Relaxed structures: Fm-3m Pd(111) on Pm-3m TmIn3(111)

16 cells of Pd(111) on 3 of TmIn3(111), with [1-10] along [1-21]; the film is strained by +1.2% and +1.2% in the plane and −0.9% along its normal. The learned potential PET-MAD placed the film on the substrate, for up to three pairs of terminations. DFT then relaxed up to 6 Å on each side of the interface, with the rest of the substrate held and the rest of the film rigid, and the same atoms of each slab alone.

The interface (In45Pd96Tm15), relaxed in r2SCAN+rVV10:
156
Lattice="0 11.1557 0 -9.6611 -5.5778 0 0 0 38.4" pbc="T T F"
In -8.038 -4.637 7.103
In -6.439 -1.885 7.106
In -8.066 0.94 7.105
In -4.817 0.941 7.103
In -1.625 0.94 7.105
In -9.659 3.693 7.106
In -3.218 3.693 7.106
In -4.845 6.518 7.105
In -1.597 6.519 7.103
Tm -3.222 -1.858 7.319
Tm -6.442 3.72 7.319
Tm -0.001 3.72 7.319
In -8.032 -2.8 9.866
In -4.854 -2.801 9.866
Tm -6.44 -0.002 9.948
In -3.222 0.028 9.862
In -8.074 2.777 9.866
In -4.811 2.777 9.866
In -1.634 2.777 9.866
In -6.443 5.606 9.862
Tm -3.22 5.576 9.948
In -0.002 5.606 9.862
In -1.591 8.355 9.866
Tm 0 11.154 9.948
Tm -6.441 -3.719 12.55
In -8.051 -0.93 12.55
In -4.83 -0.93 12.55
In -1.61 -0.93 12.55
In -6.441 1.859 12.55
Tm -3.22 1.859 12.55
In 0 1.859 12.55
In -8.051 4.648 12.55
In -4.83 4.648 12.55
In -1.61 4.648 12.55
In -3.22 7.437 12.55
Tm 0 7.437 12.55
In -6.433 -1.849 15.17
In -8.05 0.919 15.168
In -4.849 0.94 15.164
In -1.597 0.937 15.175
Tm -6.414 3.733 15.164
In -3.224 3.73 15.23
Tm -0.023 3.736 15.165
In -8.056 6.495 15.175
In -4.824 6.504 15.226
In -1.623 6.509 15.231
Tm -3.221 9.267 15.164
In -0.021 9.31 15.171
In -8.074 -2.777 17.667
In -3.239 -0.001 17.658
In -8.053 2.809 17.658
In -4.819 -2.729 17.876
In -9.647 -0.022 17.879
Tm -6.458 0.013 17.866
Tm -0.018 0.01 17.887
In -4.884 2.795 17.877
In -1.576 2.797 17.874
In -6.484 5.548 17.871
In -1.642 8.415 17.881
Tm -3.242 5.589 17.955
Pd -3.227 2.824 20.022
Pd -5.624 6.979 20.017
Pd -0.825 6.977 20.03
Pd -5.64 -1.373 20.076
Pd -8.051 0.018 20.076
Pd -5.642 1.404 20.073
Pd -0.805 1.421 20.081
Pd -5.618 4.212 20.094
Pd -0.829 4.213 20.098
Pd -8.049 5.601 20.083
Pd -3.229 8.356 20.101
Pd -0.813 9.772 20.083
Pd -8.042 -2.765 20.204
Pd -3.221 0.025 20.198
Pd -8.059 2.805 20.198
Pd -3.223 5.593 20.426
Pd -7.254 -4.183 22.383
Pd -7.249 -1.372 22.389
Pd -2.425 -1.391 22.389
Pd -4.853 0.004 22.38
Pd -0.01 0.006 22.358
Pd -7.244 1.392 22.381
Pd -2.418 1.405 22.381
Pd -4.827 2.806 22.363
Pd -0.008 2.793 22.39
Pd -2.403 4.135 22.447
Pd -7.258 4.19 22.387
Pd -4.898 5.593 22.447
Pd -0.024 5.588 22.368
Pd -4.841 8.355 22.365
Pd -0.018 8.373 22.383
Pd -2.392 7.023 22.458
Pd -8.864 -4.174 24.609
Pd -6.447 -2.776 24.608
Pd -8.861 -1.381 24.613
Pd -4.035 -1.384 24.61
Pd -6.446 0.014 24.618
Pd -1.616 0.012 24.607
Pd -8.861 1.405 24.604
Pd -4.033 1.408 24.603
Pd -6.444 2.8 24.61
Pd -1.607 2.787 24.633
Pd -8.863 4.197 24.607
Pd -4.034 4.193 24.632
Pd -6.464 5.59 24.632
Pd -1.611 5.588 24.634
Pd -4.034 6.989 24.635
Pd -1.606 8.396 24.637
Pd -8.05 -2.765 26.828
Pd -5.635 -1.371 26.828
Pd -8.05 0.024 26.828
Pd -3.22 0.024 26.828
Pd -5.635 1.418 26.828
Pd -0.804 1.418 26.828
Pd -8.05 2.813 26.828
Pd -3.22 2.813 26.828
Pd -5.635 4.207 26.828
Pd -0.804 4.207 26.828
Pd -8.05 5.602 26.828
Pd -3.22 5.602 26.828
Pd -5.635 6.996 26.828
Pd -0.804 6.996 26.828
Pd -3.22 8.39 26.828
Pd -0.804 9.785 26.828
Pd -7.245 -4.161 29.028
Pd -4.83 -2.767 29.028
Pd -7.245 -1.372 29.028
Pd -2.414 -1.372 29.028
Pd -4.83 0.022 29.028
Pd 0.001 0.022 29.028
Pd -7.245 1.417 29.028
Pd -2.414 1.417 29.028
Pd -4.83 2.811 29.028
Pd 0.001 2.811 29.028
Pd -7.245 4.206 29.028
Pd -2.414 4.206 29.028
Pd -4.83 5.6 29.028
Pd 0.001 5.6 29.028
Pd -2.414 6.995 29.028
Pd 0.001 8.389 29.028
Pd -8.854 -4.158 31.256
Pd -6.438 -2.764 31.256
Pd -8.854 -1.369 31.256
Pd -4.023 -1.369 31.256
Pd -6.438 0.025 31.256
Pd -1.608 0.025 31.256
Pd -8.854 1.42 31.256
Pd -4.023 1.42 31.256
Pd -6.438 2.814 31.256
Pd -1.608 2.814 31.256
Pd -8.854 4.208 31.256
Pd -4.023 4.208 31.256
Pd -6.438 5.603 31.256
Pd -1.608 5.603 31.256
Pd -4.023 6.997 31.256
Pd -1.608 8.392 31.256

The strained slab of Fm-3m Pd(111) alone (Pd96), relaxed in r2SCAN+rVV10:
96
Lattice="0 11.1557 0 -9.6611 -5.5778 0 0 0 25.6" pbc="T T F"
Pd -8.053 -2.779 7.277
Pd -5.635 -1.378 7.276
Pd -8.055 0.011 7.277
Pd -3.224 0.016 7.275
Pd -5.645 1.408 7.279
Pd -0.812 1.406 7.276
Pd -8.06 2.801 7.277
Pd -3.228 2.801 7.274
Pd -5.643 4.192 7.276
Pd -0.806 4.192 7.274
Pd -8.056 5.59 7.278
Pd -3.227 5.592 7.277
Pd -5.644 6.986 7.276
Pd -0.811 6.985 7.278
Pd -3.223 8.381 7.275
Pd -0.807 9.777 7.277
Pd -7.252 -4.17 9.507
Pd -4.836 -2.776 9.504
Pd -7.25 -1.382 9.503
Pd -2.421 -1.38 9.503
Pd -4.836 0.015 9.503
Pd -0.006 0.016 9.504
Pd -7.255 1.408 9.506
Pd -2.422 1.411 9.505
Pd -4.838 2.804 9.505
Pd -0.005 2.803 9.504
Pd -7.253 4.196 9.504
Pd -2.421 4.2 9.501
Pd -4.838 5.591 9.502
Pd -0.008 5.592 9.503
Pd -2.423 6.988 9.504
Pd -0.008 8.382 9.506
Pd -8.862 -4.167 11.702
Pd -6.446 -2.774 11.701
Pd -8.861 -1.379 11.7
Pd -4.031 -1.381 11.699
Pd -6.448 0.015 11.702
Pd -1.617 0.015 11.701
Pd -8.863 1.408 11.701
Pd -4.032 1.41 11.7
Pd -6.447 2.804 11.7
Pd -1.617 2.806 11.699
Pd -8.863 4.199 11.701
Pd -4.031 4.198 11.7
Pd -6.447 5.592 11.701
Pd -1.617 5.592 11.7
Pd -4.033 6.987 11.7
Pd -1.617 8.383 11.701
Pd -8.056 -2.775 13.898
Pd -5.641 -1.38 13.898
Pd -8.056 0.014 13.898
Pd -3.226 0.014 13.898
Pd -5.641 1.409 13.898
Pd -0.81 1.409 13.898
Pd -8.056 2.803 13.898
Pd -3.226 2.803 13.898
Pd -5.641 4.198 13.898
Pd -0.81 4.198 13.898
Pd -8.056 5.592 13.898
Pd -3.226 5.592 13.898
Pd -5.641 6.987 13.898
Pd -0.81 6.987 13.898
Pd -3.226 8.381 13.898
Pd -0.81 9.776 13.898
Pd -7.251 -4.17 16.098
Pd -4.836 -2.776 16.098
Pd -7.251 -1.382 16.098
Pd -2.42 -1.382 16.098
Pd -4.836 0.013 16.098
Pd -0.005 0.013 16.098
Pd -7.251 1.407 16.098
Pd -2.42 1.407 16.098
Pd -4.836 2.802 16.098
Pd -0.005 2.802 16.098
Pd -7.251 4.196 16.098
Pd -2.42 4.196 16.098
Pd -4.836 5.591 16.098
Pd -0.005 5.591 16.098
Pd -2.42 6.985 16.098
Pd -0.005 8.38 16.098
Pd -8.86 -4.168 18.326
Pd -6.444 -2.773 18.326
Pd -8.86 -1.379 18.326
Pd -4.029 -1.379 18.326
Pd -6.444 0.016 18.326
Pd -1.614 0.016 18.326
Pd -8.86 1.41 18.326
Pd -4.029 1.41 18.326
Pd -6.444 2.805 18.326
Pd -1.614 2.805 18.326
Pd -8.86 4.199 18.326
Pd -4.029 4.199 18.326
Pd -6.444 5.593 18.326
Pd -1.614 5.593 18.326
Pd -4.029 6.988 18.326
Pd -1.614 8.382 18.326
